Relaxed point defects in Ti6CO2 (P-31m)

Each is one defect in a periodic cell, named by the atoms that it adds and removes. Nearby atoms may have rearranged, and its site needn't be the most stable one. Unless it was free, the lattice is the bulk crystal's, which may come from another functional.

One interstitial H atom (C8HO16Ti48), relaxed in PBEsol with the lattice free:
73
Lattice="0 0 -9.5004 -5.1452 -8.9117 0 -5.1452 8.9117 0" pbc="T T T"
Ti -6.008 -4.474 -8.325
Ti -3.441 -2.984 -8.317
Ti -6.01 -1.509 -8.328
Ti -8.578 -0.014 -8.328
Ti -3.433 -0.021 -8.328
Ti -6.012 1.47 -8.325
Ti -0.865 1.474 -8.328
Ti -8.586 2.948 -8.317
Ti -3.443 2.95 -8.328
Ti -6.005 4.438 -8.317
Ti -3.443 5.926 -8.328
Ti -6.012 7.407 -8.325
O -5.157 -5.961 -7.124
O -5.157 -2.986 -7.124
O -7.726 -1.503 -7.124
O -2.58 -1.498 -7.124
O -7.726 1.463 -7.124
O -2.58 1.468 -7.124
O -5.149 2.95 -7.124
H -7.726 4.438 -7.124
O -5.149 5.926 -7.124
Ti -4.301 -4.474 -5.931
Ti -6.863 -2.985 -5.92
Ti -4.294 -1.505 -5.923
Ti -6.873 -0.014 -5.92
Ti -1.728 -0.021 -5.92
Ti -9.44 1.47 -5.923
Ti -4.296 1.474 -5.92
Ti -6.865 2.948 -5.931
Ti -1.717 2.95 -5.92
Ti -4.298 4.438 -5.923
Ti -6.865 5.928 -5.931
Ti -4.296 7.402 -5.92
C -5.154 -0.017 -4.748
C -7.726 4.438 -4.725
C -2.579 4.438 -4.748
C -5.154 8.893 -4.748
Ti -6.003 -4.474 -3.575
Ti -3.442 -2.981 -3.574
Ti -6.014 -1.507 -3.575
Ti -8.578 -0.018 -3.575
Ti -3.433 -0.017 -3.575
Ti -6.014 1.474 -3.575
Ti -0.868 1.472 -3.575
Ti -8.587 2.945 -3.574
Ti -3.44 2.948 -3.575
Ti -6.002 4.438 -3.574
Ti -3.44 5.928 -3.575
Ti -6.014 7.402 -3.575
O -5.155 -5.96 -2.374
O -5.155 -2.987 -2.374
O -7.726 -1.503 -2.374
O -2.58 -1.5 -2.374
O -7.726 1.465 -2.374
O -2.58 1.468 -2.374
O -5.151 2.952 -2.374
O -5.151 5.925 -2.374
Ti -4.304 -4.474 -1.173
Ti -6.866 -2.984 -1.172
Ti -4.292 -1.509 -1.173
Ti -6.873 -0.018 -1.172
Ti -1.728 -0.017 -1.172
Ti -9.437 1.474 -1.173
Ti -4.293 1.472 -1.172
Ti -6.864 2.945 -1.173
Ti -1.721 2.948 -1.172
Ti -4.303 4.438 -1.173
Ti -6.864 5.931 -1.173
Ti -4.293 7.405 -1.172
C -5.152 -0.019 0.001
C -7.726 4.438 -0.022
C -2.582 4.438 0.001
C -5.152 8.895 0.001
